Relaxed structures from a DFT study of these cases:
- the etch reaction Ag(s) + HI(g) + PMe3(g) → AgI(PMe3)(g) + 0.5 H2(g) of bulk Ag (Fm-3m)
- the added Ag atom (originally bonded to 3 Ag) carrying 1 I on Ag(111) with an adatom
- the reaction AgI(PMe3)* → AgI(PMe3)(g) at the added Ag atom (originally bonded to 3 Ag) on Ag(111) with an adatom
- the reaction AgI* + PMe3(g) → AgI(PMe3)* at the added Ag atom (originally bonded to 3 Ag) on Ag(111) with an adatom
- the reaction Ag* + HI(g) + PMe3(g) → AgI(PMe3)(g) + 0.5 H2(g) at the added Ag atom (originally bonded to 3 Ag) on Ag(111) with an adatom
- the added Ag atom (originally bonded to 3 Ag) carrying 1 I and 1 PMe3 on Ag(111) with an adatom

They can include metastable forms and reference structures, such as a clean host or a free molecule. Learned potentials proposed many of the starting structures, and made any amorphous part.

A slab (Ag76), relaxed in r2SCAN+rVV10 with the first 25 atoms held:
76
Lattice="14.4128 0 0 7.2064 12.4819 0 0 0 27.5" pbc="T T F"
Ag 1.441 0.832 6
Ag 4.324 0.832 6
Ag 7.206 0.832 6
Ag 10.089 0.832 6
Ag 12.972 0.832 6
Ag 2.883 3.329 6
Ag 5.765 3.329 6
Ag 8.648 3.329 6
Ag 11.53 3.329 6
Ag 14.413 3.329 6
Ag 4.324 5.825 6
Ag 7.206 5.825 6
Ag 10.089 5.825 6
Ag 12.972 5.825 6
Ag 15.854 5.825 6
Ag 5.765 8.321 6
Ag 8.648 8.321 6
Ag 11.53 8.321 6
Ag 14.413 8.321 6
Ag 17.295 8.321 6
Ag 7.206 10.818 6
Ag 10.089 10.818 6
Ag 12.972 10.818 6
Ag 15.854 10.818 6
Ag 18.737 10.818 6
Ag 2.883 1.664 8.341
Ag 5.765 1.664 8.341
Ag 14.413 1.665 8.341
Ag 4.324 4.161 8.341
Ag 7.208 4.162 8.349
Ag 10.089 4.161 8.337
Ag 12.97 4.162 8.348
Ag 15.854 4.161 8.341
Ag 8.647 6.657 8.337
Ag 11.53 6.657 8.336
Ag 17.295 6.658 8.346
Ag 10.089 9.151 8.348
Ag 15.853 9.153 8.344
Ag 18.737 9.153 8.344
Ag 8.648 11.65 8.341
Ag 11.53 11.65 8.341
Ag 14.414 11.649 8.346
Ag 20.177 11.649 8.346
Ag 17.295 11.651 8.344
Ag 8.65 1.666 8.353
Ag 11.528 1.666 8.353
Ag 5.767 6.658 8.353
Ag 14.41 6.658 8.354
Ag 7.207 9.151 8.353
Ag 12.971 9.15 8.354
Ag 0 0 10.688
Ag 2.883 0.003 10.686
Ag 5.765 0 10.689
Ag 8.649 -0.001 10.692
Ag 11.528 -0.001 10.692
Ag 1.444 2.495 10.685
Ag 4.322 2.495 10.686
Ag 7.198 2.486 10.691
Ag 10.089 2.499 10.711
Ag 12.98 2.486 10.691
Ag 2.883 4.993 10.689
Ag 5.752 4.99 10.691
Ag 8.615 4.974 10.679
Ag 11.564 4.973 10.677
Ag 14.426 4.99 10.691
Ag 4.324 7.491 10.692
Ag 7.208 7.488 10.711
Ag 10.089 7.527 10.677
Ag 12.969 7.487 10.712
Ag 15.854 7.491 10.692
Ag 5.763 9.985 10.692
Ag 8.643 9.999 10.691
Ag 11.535 9.998 10.691
Ag 14.414 9.984 10.692
Ag 17.295 9.985 10.688
Ag 10.092 5.826 12.785

A slab (Ag76I), relaxed in r2SCAN+rVV10 with the first 25 atoms held:
77
Lattice="14.4128 0 0 7.2064 12.4819 0 0 0 27.5" pbc="T T F"
Ag 1.441 0.832 6
Ag 4.324 0.832 6
Ag 7.206 0.832 6
Ag 10.089 0.832 6
Ag 12.972 0.832 6
Ag 2.883 3.329 6
Ag 5.765 3.329 6
Ag 8.648 3.329 6
Ag 11.53 3.329 6
Ag 14.413 3.329 6
Ag 4.324 5.825 6
Ag 7.206 5.825 6
Ag 10.089 5.825 6
Ag 12.972 5.825 6
Ag 15.854 5.825 6
Ag 5.765 8.321 6
Ag 8.648 8.321 6
Ag 11.53 8.321 6
Ag 14.413 8.321 6
Ag 17.295 8.321 6
Ag 7.206 10.818 6
Ag 10.089 10.818 6
Ag 12.972 10.818 6
Ag 15.854 10.818 6
Ag 18.737 10.818 6
Ag 2.886 1.661 8.335
Ag 14.414 1.662 8.334
Ag 7.193 4.148 8.334
Ag 4.315 4.159 8.336
Ag 10.09 4.153 8.339
Ag 12.975 4.16 8.337
Ag 15.854 4.16 8.34
Ag 5.77 6.66 8.347
Ag 8.65 6.667 8.327
Ag 11.529 6.666 8.329
Ag 14.406 6.658 8.35
Ag 17.297 6.66 8.341
Ag 10.09 9.149 8.35
Ag 7.208 9.154 8.345
Ag 15.854 9.156 8.341
Ag 18.736 9.154 8.342
Ag 8.651 11.649 8.337
Ag 14.41 11.647 8.344
Ag 20.179 11.65 8.336
Ag 11.533 11.652 8.336
Ag 17.297 11.653 8.342
Ag 5.777 1.668 8.367
Ag 8.646 1.67 8.37
Ag 11.518 1.67 8.365
Ag 12.972 9.152 8.354
Ag 8.575 5.006 10.588
Ag 11.585 5.001 10.646
Ag 0.002 -0.001 10.676
Ag 2.884 0.003 10.676
Ag 1.446 2.492 10.679
Ag 4.311 2.495 10.687
Ag 7.178 2.482 10.738
Ag 10.123 2.479 10.722
Ag 12.995 2.491 10.68
Ag 5.723 5.004 10.671
Ag 14.43 4.992 10.686
Ag 17.289 4.995 10.683
Ag 7.208 7.498 10.703
Ag 10.102 7.521 10.709
Ag 12.968 7.49 10.713
Ag 15.853 7.492 10.678
Ag 18.734 7.495 10.688
Ag 5.768 9.984 10.683
Ag 8.645 9.996 10.681
Ag 11.535 10 10.685
Ag 14.411 9.982 10.689
Ag 17.297 9.982 10.684
Ag 12.971 12.475 10.69
Ag 15.855 12.451 10.68
Ag 18.748 12.465 10.684
Ag 10.001 5.72 12.76
I 8.819 3.147 13.287

A slab (Ag76I), relaxed in r2SCAN+rVV10 with the first 25 atoms held:
77
Lattice="14.4128 0 0 7.2064 12.4819 0 0 0 27.5" pbc="T T F"
Ag 1.441 0.832 6
Ag 4.324 0.832 6
Ag 7.206 0.832 6
Ag 10.089 0.832 6
Ag 12.972 0.832 6
Ag 2.883 3.329 6
Ag 5.765 3.329 6
Ag 8.648 3.329 6
Ag 11.53 3.329 6
Ag 14.413 3.329 6
Ag 4.324 5.825 6
Ag 7.206 5.825 6
Ag 10.089 5.825 6
Ag 12.972 5.825 6
Ag 15.854 5.825 6
Ag 5.765 8.321 6
Ag 8.648 8.321 6
Ag 11.53 8.321 6
Ag 14.413 8.321 6
Ag 17.295 8.321 6
Ag 7.206 10.818 6
Ag 10.089 10.818 6
Ag 12.972 10.818 6
Ag 15.854 10.818 6
Ag 18.737 10.818 6
Ag 2.878 1.662 8.334
Ag 5.765 1.664 8.338
Ag 8.651 1.668 8.349
Ag 14.414 1.662 8.334
Ag 4.32 4.162 8.332
Ag 7.202 4.157 8.334
Ag 10.097 4.157 8.327
Ag 12.966 4.163 8.349
Ag 15.852 4.16 8.335
Ag 11.54 6.649 8.324
Ag 8.64 6.659 8.336
Ag 14.413 6.656 8.344
Ag 17.295 6.657 8.335
Ag 12.972 9.149 8.345
Ag 10.083 9.172 8.331
Ag 15.856 9.153 8.34
Ag 18.739 9.151 8.342
Ag 14.414 11.648 8.339
Ag 17.298 11.649 8.34
Ag 11.532 11.658 8.336
Ag 20.177 11.653 8.342
Ag 11.527 1.666 8.352
Ag 5.774 6.663 8.364
Ag 7.212 9.152 8.37
Ag 8.645 11.639 8.366
Ag 8.624 4.941 10.64
Ag 10.14 7.543 10.577
Ag 2.889 0.012 10.685
Ag 5.771 0.005 10.683
Ag 8.649 0 10.678
Ag 11.525 0.004 10.686
Ag 14.406 0.007 10.688
Ag 1.442 2.495 10.672
Ag 4.318 2.494 10.676
Ag 7.195 2.481 10.684
Ag 10.091 2.5 10.711
Ag 12.98 2.487 10.682
Ag 5.746 4.975 10.678
Ag 11.548 4.969 10.711
Ag 14.421 4.99 10.679
Ag 17.292 4.991 10.675
Ag 7.173 7.466 10.717
Ag 12.98 7.484 10.701
Ag 15.852 7.487 10.681
Ag 18.716 7.489 10.683
Ag 8.651 10.019 10.737
Ag 11.562 10.017 10.668
Ag 14.419 9.985 10.684
Ag 17.29 9.986 10.683
Ag 20.151 10.002 10.677
Ag 10.026 5.964 12.756
I 8.404 8.294 13.276

A slab (Ag76I), relaxed in r2SCAN+rVV10 with the first 25 atoms held:
77
Lattice="14.4128 0 0 7.2064 12.4819 0 0 0 27.5" pbc="T T F"
Ag 1.441 0.832 6
Ag 4.324 0.832 6
Ag 7.206 0.832 6
Ag 10.089 0.832 6
Ag 12.972 0.832 6
Ag 2.883 3.329 6
Ag 5.765 3.329 6
Ag 8.648 3.329 6
Ag 11.53 3.329 6
Ag 14.413 3.329 6
Ag 4.324 5.825 6
Ag 7.206 5.825 6
Ag 10.089 5.825 6
Ag 12.972 5.825 6
Ag 15.854 5.825 6
Ag 5.765 8.321 6
Ag 8.648 8.321 6
Ag 11.53 8.321 6
Ag 14.413 8.321 6
Ag 17.295 8.321 6
Ag 7.206 10.818 6
Ag 10.089 10.818 6
Ag 12.972 10.818 6
Ag 15.854 10.818 6
Ag 18.737 10.818 6
Ag 2.887 1.663 8.338
Ag 14.415 1.661 8.336
Ag 7.192 4.147 8.33
Ag 4.314 4.159 8.338
Ag 10.093 4.154 8.338
Ag 12.974 4.161 8.341
Ag 15.852 4.161 8.341
Ag 5.77 6.66 8.349
Ag 8.651 6.67 8.325
Ag 11.529 6.666 8.332
Ag 17.296 6.659 8.343
Ag 7.209 9.153 8.349
Ag 15.855 9.155 8.342
Ag 18.737 9.155 8.344
Ag 14.412 11.647 8.344
Ag 20.18 11.65 8.339
Ag 8.649 11.65 8.34
Ag 11.534 11.653 8.338
Ag 17.297 11.652 8.344
Ag 5.773 1.665 8.365
Ag 8.646 1.67 8.371
Ag 11.519 1.67 8.369
Ag 14.408 6.657 8.352
Ag 10.091 9.15 8.35
Ag 12.972 9.15 8.354
Ag 8.573 5.003 10.576
Ag 0.004 -0.001 10.683
Ag 2.886 0.004 10.68
Ag 1.448 2.493 10.683
Ag 4.316 2.497 10.692
Ag 7.177 2.481 10.733
Ag 10.121 2.478 10.725
Ag 12.996 2.49 10.686
Ag 5.723 5.003 10.676
Ag 11.579 5.003 10.653
Ag 14.429 4.993 10.691
Ag 17.288 4.995 10.688
Ag 7.212 7.497 10.711
Ag 10.101 7.521 10.713
Ag 12.969 7.491 10.715
Ag 15.854 7.491 10.685
Ag 18.736 7.495 10.689
Ag 5.77 9.984 10.689
Ag 8.647 9.997 10.686
Ag 11.536 10.001 10.687
Ag 14.413 9.981 10.692
Ag 17.299 9.98 10.687
Ag 12.972 12.476 10.692
Ag 15.853 12.452 10.682
Ag 18.749 12.464 10.69
Ag 9.965 5.714 12.762
I 8.868 3.118 13.294

A slab (Ag76I), relaxed in r2SCAN+rVV10 with the first 25 atoms held:
77
Lattice="14.4128 0 0 7.2064 12.4819 0 0 0 27.5" pbc="T T F"
Ag 1.441 0.832 6
Ag 4.324 0.832 6
Ag 7.206 0.832 6
Ag 10.089 0.832 6
Ag 12.972 0.832 6
Ag 2.883 3.329 6
Ag 5.765 3.329 6
Ag 8.648 3.329 6
Ag 11.53 3.329 6
Ag 14.413 3.329 6
Ag 4.324 5.825 6
Ag 7.206 5.825 6
Ag 10.089 5.825 6
Ag 12.972 5.825 6
Ag 15.854 5.825 6
Ag 5.765 8.321 6
Ag 8.648 8.321 6
Ag 11.53 8.321 6
Ag 14.413 8.321 6
Ag 17.295 8.321 6
Ag 7.206 10.818 6
Ag 10.089 10.818 6
Ag 12.972 10.818 6
Ag 15.854 10.818 6
Ag 18.737 10.818 6
Ag 2.883 1.665 8.338
Ag 5.764 1.662 8.338
Ag 8.649 1.665 8.347
Ag 11.528 1.666 8.348
Ag 14.414 1.664 8.338
Ag 4.322 4.161 8.339
Ag 7.204 4.16 8.337
Ag 10.088 4.157 8.328
Ag 12.973 4.16 8.338
Ag 15.855 4.162 8.338
Ag 5.766 6.657 8.347
Ag 8.644 6.659 8.328
Ag 11.534 6.659 8.329
Ag 14.41 6.658 8.347
Ag 17.295 6.659 8.341
Ag 7.206 9.151 8.347
Ag 10.088 9.156 8.337
Ag 12.97 9.152 8.348
Ag 15.854 9.153 8.34
Ag 18.737 9.153 8.341
Ag 14.413 11.648 8.339
Ag 20.177 11.65 8.341
Ag 8.647 11.652 8.339
Ag 11.53 11.651 8.338
Ag 17.296 11.651 8.341
Ag -0.001 0 10.682
Ag 2.883 0.003 10.678
Ag 5.766 0 10.68
Ag 8.647 0 10.681
Ag 11.528 0 10.681
Ag 1.444 2.495 10.678
Ag 4.322 2.495 10.678
Ag 7.198 2.489 10.677
Ag 10.088 2.504 10.696
Ag 12.979 2.488 10.679
Ag 2.882 4.993 10.68
Ag 5.754 4.992 10.677
Ag 8.623 4.981 10.655
Ag 11.553 4.979 10.655
Ag 14.424 4.991 10.678
Ag 4.324 7.49 10.681
Ag 7.212 7.487 10.696
Ag 10.087 7.516 10.653
Ag 12.965 7.486 10.696
Ag 15.853 7.49 10.681
Ag 8.644 9.996 10.677
Ag 11.534 9.995 10.678
Ag 14.414 9.985 10.681
Ag 17.294 9.986 10.679
Ag 20.177 9.986 10.681
Ag 10.089 5.827 12.796
I 10.155 5.857 15.377

A slab (Ag76I), relaxed in r2SCAN+rVV10 with the first 25 atoms held:
77
Lattice="14.4128 0 0 7.2064 12.4819 0 0 0 27.5" pbc="T T F"
Ag 1.441 0.832 6
Ag 4.324 0.832 6
Ag 7.206 0.832 6
Ag 10.089 0.832 6
Ag 12.972 0.832 6
Ag 2.883 3.329 6
Ag 5.765 3.329 6
Ag 8.648 3.329 6
Ag 11.53 3.329 6
Ag 14.413 3.329 6
Ag 4.324 5.825 6
Ag 7.206 5.825 6
Ag 10.089 5.825 6
Ag 12.972 5.825 6
Ag 15.854 5.825 6
Ag 5.765 8.321 6
Ag 8.648 8.321 6
Ag 11.53 8.321 6
Ag 14.413 8.321 6
Ag 17.295 8.321 6
Ag 7.206 10.818 6
Ag 10.089 10.818 6
Ag 12.972 10.818 6
Ag 15.854 10.818 6
Ag 18.737 10.818 6
Ag 2.886 1.665 8.338
Ag 8.629 1.658 8.332
Ag 11.543 1.661 8.326
Ag 4.321 4.16 8.344
Ag 10.084 4.166 8.338
Ag 12.979 4.156 8.33
Ag 5.768 6.656 8.344
Ag 11.531 6.661 8.338
Ag 17.297 6.656 8.342
Ag 7.207 9.154 8.338
Ag 10.087 9.155 8.336
Ag 12.972 9.153 8.341
Ag 15.856 9.153 8.343
Ag 18.738 9.153 8.344
Ag 14.407 11.642 8.338
Ag 8.649 11.651 8.339
Ag 11.53 11.654 8.337
Ag 17.3 11.651 8.348
Ag 20.179 11.651 8.347
Ag 5.772 1.671 8.367
Ag 14.409 1.667 8.351
Ag 7.211 4.156 8.372
Ag 15.852 4.161 8.355
Ag 8.647 6.645 8.368
Ag 14.411 6.652 8.351
Ag 10.065 2.426 10.581
Ag 11.564 5.036 10.647
Ag 2.885 0 10.679
Ag 1.455 2.494 10.687
Ag 4.317 2.499 10.692
Ag 7.181 2.479 10.741
Ag 13.002 2.493 10.716
Ag 5.739 5.007 10.682
Ag 8.651 5.029 10.724
Ag 14.412 4.99 10.715
Ag 17.291 4.995 10.691
Ag 7.197 7.507 10.688
Ag 10.095 7.514 10.684
Ag 12.98 7.505 10.69
Ag 15.855 7.488 10.684
Ag 18.734 7.494 10.687
Ag 5.766 9.989 10.687
Ag 8.647 9.989 10.682
Ag 11.529 9.992 10.682
Ag 14.411 9.978 10.689
Ag 17.299 9.981 10.689
Ag 15.842 12.44 10.674
Ag 7.214 12.476 10.684
Ag 12.965 12.473 10.69
Ag 18.746 12.479 10.707
Ag 11.375 3.304 12.762
I 8.573 3.589 13.296

A slab (Ag76C3H9IP), relaxed in r2SCAN+rVV10 with the first 25 atoms held:
90
Lattice="14.4128 0 0 7.2064 12.4819 0 0 0 27.5" pbc="T T F"
Ag 1.441 0.832 6
Ag 4.324 0.832 6
Ag 7.206 0.832 6
Ag 10.089 0.832 6
Ag 12.972 0.832 6
Ag 2.883 3.329 6
Ag 5.765 3.329 6
Ag 8.648 3.329 6
Ag 11.53 3.329 6
Ag 14.413 3.329 6
Ag 4.324 5.825 6
Ag 7.206 5.825 6
Ag 10.089 5.825 6
Ag 12.972 5.825 6
Ag 15.854 5.825 6
Ag 5.765 8.321 6
Ag 8.648 8.321 6
Ag 11.53 8.321 6
Ag 14.413 8.321 6
Ag 17.295 8.321 6
Ag 7.206 10.818 6
Ag 10.089 10.818 6
Ag 12.972 10.818 6
Ag 15.854 10.818 6
Ag 18.737 10.818 6
Ag 2.884 1.663 8.34
Ag 14.411 1.662 8.339
Ag 4.317 4.158 8.341
Ag 7.2 4.15 8.345
Ag 10.09 4.15 8.345
Ag 12.973 4.159 8.341
Ag 15.853 4.16 8.345
Ag 5.768 6.659 8.349
Ag 8.645 6.659 8.334
Ag 11.531 6.66 8.329
Ag 14.412 6.655 8.344
Ag 17.298 6.658 8.344
Ag 7.208 9.152 8.346
Ag 10.088 9.155 8.337
Ag 12.973 9.154 8.347
Ag 15.854 9.155 8.344
Ag 18.737 9.153 8.346
Ag 14.412 11.649 8.345
Ag 20.178 11.65 8.34
Ag 8.647 11.652 8.34
Ag 11.532 11.656 8.336
Ag 17.297 11.651 8.344
Ag 5.774 1.667 8.366
Ag 8.647 1.67 8.373
Ag 11.52 1.669 8.369
Ag 8.609 5.008 10.625
Ag 0.001 -0.001 10.687
Ag 2.883 0 10.685
Ag 1.443 2.493 10.688
Ag 4.31 2.494 10.694
Ag 7.175 2.475 10.732
Ag 10.123 2.477 10.734
Ag 12.99 2.493 10.691
Ag 5.732 5.002 10.678
Ag 11.559 5.002 10.669
Ag 14.419 4.993 10.693
Ag 17.288 4.994 10.693
Ag 7.211 7.494 10.711
Ag 10.095 7.525 10.674
Ag 12.973 7.489 10.69
Ag 15.854 7.489 10.687
Ag 18.736 7.492 10.694
Ag 5.77 9.982 10.692
Ag 8.645 9.996 10.684
Ag 11.534 9.999 10.68
Ag 14.411 9.98 10.696
Ag 17.298 9.979 10.693
Ag 15.855 12.45 10.684
Ag 12.967 12.471 10.697
Ag 18.747 12.465 10.692
Ag 9.964 5.822 12.869
I 8.755 3.248 13.284
H 12.529 8.422 13.456
H 9.859 9.416 13.543
C 12.384 7.94 14.426
H 13.058 7.083 14.478
C 9.721 8.945 14.52
P 10.657 7.385 14.56
H 8.657 8.744 14.648
H 12.631 8.649 15.22
H 10.062 9.628 15.302
C 10.517 6.847 16.297
H 11.137 5.964 16.453
H 9.482 6.576 16.509
H 10.833 7.637 16.982

A slab (Ag76C3H9IP), relaxed in r2SCAN+rVV10 with the first 25 atoms held:
90
Lattice="14.4128 0 0 7.2064 12.4819 0 0 0 27.5" pbc="T T F"
Ag 1.441 0.832 6
Ag 4.324 0.832 6
Ag 7.206 0.832 6
Ag 10.089 0.832 6
Ag 12.972 0.832 6
Ag 2.883 3.329 6
Ag 5.765 3.329 6
Ag 8.648 3.329 6
Ag 11.53 3.329 6
Ag 14.413 3.329 6
Ag 4.324 5.825 6
Ag 7.206 5.825 6
Ag 10.089 5.825 6
Ag 12.972 5.825 6
Ag 15.854 5.825 6
Ag 5.765 8.321 6
Ag 8.648 8.321 6
Ag 11.53 8.321 6
Ag 14.413 8.321 6
Ag 17.295 8.321 6
Ag 7.206 10.818 6
Ag 10.089 10.818 6
Ag 12.972 10.818 6
Ag 15.854 10.818 6
Ag 18.737 10.818 6
Ag 2.883 1.665 8.34
Ag 5.768 1.664 8.341
Ag 10.081 4.149 8.338
Ag 12.983 4.148 8.336
Ag 4.324 4.162 8.347
Ag 7.204 4.161 8.348
Ag 15.858 4.161 8.348
Ag 5.764 6.657 8.343
Ag 8.646 6.659 8.34
Ag 11.532 6.659 8.332
Ag 14.409 6.66 8.348
Ag 17.293 6.657 8.345
Ag 7.204 9.154 8.345
Ag 10.089 9.157 8.332
Ag 12.971 9.151 8.343
Ag 15.854 9.153 8.347
Ag 18.736 9.155 8.345
Ag 17.294 11.65 8.345
Ag 20.18 11.65 8.345
Ag 8.647 11.657 8.338
Ag 11.532 11.652 8.342
Ag 14.414 11.653 8.342
Ag 8.655 1.666 8.365
Ag 11.531 1.671 8.373
Ag 14.406 1.667 8.366
Ag 11.538 4.988 10.591
Ag 2.884 0.001 10.689
Ag 5.766 0.001 10.688
Ag 1.457 2.497 10.693
Ag 4.327 2.496 10.688
Ag 7.198 2.499 10.694
Ag 10.06 2.472 10.731
Ag 13.005 2.467 10.731
Ag 2.888 4.996 10.696
Ag 5.764 4.997 10.696
Ag 8.632 5.013 10.691
Ag 14.437 5.009 10.688
Ag 4.323 7.489 10.688
Ag 7.2 7.494 10.693
Ag 10.07 7.517 10.674
Ag 12.973 7.501 10.715
Ag 15.855 7.493 10.694
Ag 5.766 9.981 10.695
Ag 8.645 9.997 10.68
Ag 11.529 9.994 10.682
Ag 14.411 9.988 10.688
Ag 17.293 9.981 10.693
Ag 7.213 12.47 10.698
Ag 15.849 12.471 10.698
Ag 18.736 12.453 10.687
Ag 11.415 6.434 12.882
I 11.584 3.526 13.245
H 8.96 9.003 13.541
H 11.646 10.046 13.509
C 9.159 8.573 14.526
C 11.819 9.595 14.49
P 10.895 8.032 14.595
H 12.889 9.405 14.586
H 8.498 7.715 14.656
H 8.949 9.319 15.296
H 11.498 10.293 15.267
C 11.114 7.525 16.333
H 10.52 6.631 16.526
H 12.161 7.283 16.512
H 10.805 8.319 17.017

A slab (Ag76C3H9IP), relaxed in r2SCAN+rVV10 with the first 25 atoms held:
90
Lattice="14.4128 0 0 7.2064 12.4819 0 0 0 27.5" pbc="T T F"
Ag 1.441 0.832 6
Ag 4.324 0.832 6
Ag 7.206 0.832 6
Ag 10.089 0.832 6
Ag 12.972 0.832 6
Ag 2.883 3.329 6
Ag 5.765 3.329 6
Ag 8.648 3.329 6
Ag 11.53 3.329 6
Ag 14.413 3.329 6
Ag 4.324 5.825 6
Ag 7.206 5.825 6
Ag 10.089 5.825 6
Ag 12.972 5.825 6
Ag 15.854 5.825 6
Ag 5.765 8.321 6
Ag 8.648 8.321 6
Ag 11.53 8.321 6
Ag 14.413 8.321 6
Ag 17.295 8.321 6
Ag 7.206 10.818 6
Ag 10.089 10.818 6
Ag 12.972 10.818 6
Ag 15.854 10.818 6
Ag 18.737 10.818 6
Ag 2.884 1.664 8.339
Ag 14.411 1.662 8.339
Ag 4.317 4.159 8.341
Ag 7.2 4.151 8.346
Ag 10.089 4.151 8.345
Ag 12.973 4.16 8.342
Ag 15.853 4.161 8.345
Ag 5.769 6.66 8.35
Ag 8.645 6.659 8.333
Ag 11.531 6.661 8.33
Ag 14.412 6.655 8.345
Ag 17.297 6.658 8.345
Ag 7.209 9.151 8.348
Ag 10.088 9.155 8.338
Ag 12.973 9.153 8.347
Ag 15.854 9.154 8.344
Ag 18.737 9.154 8.346
Ag 14.411 11.649 8.345
Ag 20.179 11.649 8.34
Ag 8.647 11.651 8.342
Ag 11.531 11.657 8.335
Ag 17.297 11.65 8.344
Ag 5.774 1.668 8.365
Ag 8.647 1.67 8.372
Ag 11.52 1.669 8.369
Ag 8.61 5.01 10.628
Ag 2.883 0.002 10.686
Ag 1.442 2.494 10.687
Ag 4.31 2.495 10.693
Ag 7.173 2.475 10.73
Ag 10.123 2.475 10.732
Ag 12.99 2.493 10.691
Ag 5.732 5.003 10.678
Ag 11.56 5.002 10.668
Ag 14.419 4.994 10.695
Ag 17.288 4.995 10.693
Ag 4.324 7.492 10.694
Ag 7.214 7.493 10.716
Ag 10.095 7.526 10.676
Ag 12.972 7.489 10.694
Ag 15.853 7.489 10.69
Ag 5.771 9.982 10.691
Ag 8.647 9.994 10.692
Ag 11.533 10 10.676
Ag 14.412 9.98 10.695
Ag 17.298 9.979 10.692
Ag 15.854 12.449 10.683
Ag 7.208 12.481 10.687
Ag 12.967 12.472 10.695
Ag 18.747 12.464 10.692
Ag 9.972 5.821 12.858
I 8.733 3.229 13.274
H 11.257 9.229 13.592
H 12.688 8.208 13.713
C 11.809 8.562 14.258
P 10.754 7.149 14.703
H 8.819 8.547 15.029
H 12.127 9.113 15.146
H 12.631 5.838 15.454
C 9.424 7.917 15.682
C 11.749 6.256 15.94
H 8.782 7.141 16.098
H 11.165 5.432 16.35
H 9.831 8.526 16.493
H 12.063 6.918 16.749

A slab (Ag76C3H9IP), relaxed in r2SCAN+rVV10 with the first 25 atoms held:
90
Lattice="14.4128 0 0 7.2064 12.4819 0 0 0 27.5" pbc="T T F"
Ag 1.441 0.832 6
Ag 4.324 0.832 6
Ag 7.206 0.832 6
Ag 10.089 0.832 6
Ag 12.972 0.832 6
Ag 2.883 3.329 6
Ag 5.765 3.329 6
Ag 8.648 3.329 6
Ag 11.53 3.329 6
Ag 14.413 3.329 6
Ag 4.324 5.825 6
Ag 7.206 5.825 6
Ag 10.089 5.825 6
Ag 12.972 5.825 6
Ag 15.854 5.825 6
Ag 5.765 8.321 6
Ag 8.648 8.321 6
Ag 11.53 8.321 6
Ag 14.413 8.321 6
Ag 17.295 8.321 6
Ag 7.206 10.818 6
Ag 10.089 10.818 6
Ag 12.972 10.818 6
Ag 15.854 10.818 6
Ag 18.737 10.818 6
Ag 2.884 1.663 8.339
Ag 14.411 1.661 8.339
Ag 4.318 4.159 8.341
Ag 7.201 4.152 8.349
Ag 10.086 4.151 8.345
Ag 12.976 4.158 8.335
Ag 15.855 4.16 8.343
Ag 5.769 6.66 8.349
Ag 8.645 6.658 8.337
Ag 11.53 6.662 8.327
Ag 14.412 6.655 8.344
Ag 17.297 6.658 8.344
Ag 7.208 9.152 8.347
Ag 10.087 9.153 8.34
Ag 12.972 9.155 8.345
Ag 15.853 9.155 8.344
Ag 18.736 9.154 8.346
Ag 14.411 11.649 8.345
Ag 8.647 11.65 8.341
Ag 11.531 11.656 8.336
Ag 17.297 11.651 8.344
Ag 20.178 11.65 8.34
Ag 5.774 1.668 8.365
Ag 8.647 1.67 8.372
Ag 11.519 1.67 8.368
Ag 8.61 5.016 10.637
Ag 11.57 4.996 10.647
Ag 2.882 0.001 10.685
Ag 1.442 2.493 10.688
Ag 4.308 2.495 10.692
Ag 7.171 2.475 10.728
Ag 10.122 2.479 10.732
Ag 12.99 2.492 10.691
Ag 5.73 5.004 10.677
Ag 14.423 4.993 10.69
Ag 17.288 4.994 10.694
Ag 7.211 7.496 10.713
Ag 10.094 7.519 10.685
Ag 12.972 7.492 10.687
Ag 15.852 7.489 10.689
Ag 18.735 7.493 10.693
Ag 5.769 9.984 10.69
Ag 8.646 9.993 10.688
Ag 11.533 9.997 10.679
Ag 14.41 9.979 10.697
Ag 17.296 9.979 10.692
Ag 7.207 12.481 10.686
Ag 12.966 12.47 10.695
Ag 15.854 12.45 10.683
Ag 18.745 12.466 10.692
Ag 10.025 5.772 12.86
I 8.682 3.241 13.266
H 13.462 6.774 13.539
H 11.664 9.012 13.521
C 13.061 6.473 14.511
C 11.282 8.7 14.497
H 13.196 5.395 14.607
P 11.289 6.883 14.577
H 10.262 9.073 14.593
H 13.613 6.985 15.302
H 11.906 9.13 15.283
C 10.837 6.526 16.307
H 10.899 5.452 16.481
H 9.808 6.839 16.484
H 11.498 7.046 17.004
